Relaxed crystal structures

Au3Bi5Sb (P31m), relaxed in r2SCAN+rVV10:
{"group": "P31m", "cell": {"a": 7.365, "c": 5.247}, "sites": [["Au", "3c", 0.3263, 0, 0], ["Bi", "2b", "1/3", "2/3", 0.2683], ["Bi", "3c", 0.6616, 0, 0.7202], ["Sb", "1a", 0, 0, 0.2595]]}

Pt2AuBi6 (Cm), relaxed in r2SCAN+rVV10:
{"group": "Cm", "cell": {"a": 6.618, "b": 11.833, "c": 6.039, "beta": 91.54}, "sites": [["Au", "2a", 0.28, 0, 0], ["Pt", "4b", 0.8901, 0.1405, 0.0008], ["Bi", "4b", 0.0316, 0.3307, 0.2306], ["Bi", "2a", 0.6418, 0, 0.7315], ["Bi", "4b", 0.7051, 0.2999, 0.7169], ["Bi", "2a", -0.0031, 0, 0.3456]]}

Pd6AuBi (Fm-3m), relaxed in r2SCAN+rVV10:
{"group": "Fm-3m", "cell": {"a": 8.008}, "sites": [["Bi", "4a", 0, 0, 0], ["Au", "4b", 0.5, 0.5, 0.5], ["Pd", "24d", 0, 0.25, 0.25]]}

Pd8AuBi (P4/m), relaxed in r2SCAN+rVV10:
{"group": "P4/m", "cell": {"a": 6.245, "c": 4.04}, "sites": [["Bi", "1a", 0, 0, 0], ["Au", "1d", 0.5, 0.5, 0.5], ["Pd", "4j", 0.1999, 0.4032, 0], ["Pd", "4k", 0.3044, 0.1012, 0.5]]}

Pt6AuSb (Fm-3m), relaxed in r2SCAN+rVV10:
{"group": "Fm-3m", "cell": {"a": 7.994}, "sites": [["Sb", "4a", 0, 0, 0], ["Au", "4b", 0.5, 0.5, 0.5], ["Pt", "24d", 0, 0.25, 0.25]]}

Pd5Au2Bi (I4/mmm), relaxed in r2SCAN+rVV10:
{"group": "I4/mmm", "cell": {"a": 5.909, "c": 7.552}, "sites": [["Bi", "2a", 0, 0, 0], ["Pd", "2b", 0, 0, 0.5], ["Au", "4c", 0, 0.5, 0], ["Pd", "8f", 0.25, 0.25, 0.25]]}

Pd6AuBi (P4/mmm), relaxed in r2SCAN+rVV10:
{"group": "P4/mmm", "cell": {"a": 4.051, "c": 7.847}, "sites": [["Bi", "1a", 0, 0, 0], ["Au", "1b", 0, 0, 0.5], ["Pd", "1c", 0.5, 0.5, 0], ["Pd", "1d", 0.5, 0.5, 0.5], ["Pd", "4i", 0, 0.5, 0.255]]}

Pd7Au2Bi (C2/m), relaxed in r2SCAN+rVV10:
{"group": "C2/m", "cell": {"a": 8.648, "b": 4.116, "c": 9.021, "beta": 87.05}, "sites": [["Bi", "2a", 0, 0, 0], ["Pd", "4i", 0.3023, 0, 0.1024], ["Pd", "4i", 0.6047, 0, 0.2067], ["Pd", "4i", 0.9028, 0, 0.3009], ["Au", "4i", 0.2009, 0, 0.4], ["Pd", "2d", 0, 0.5, 0.5]]}
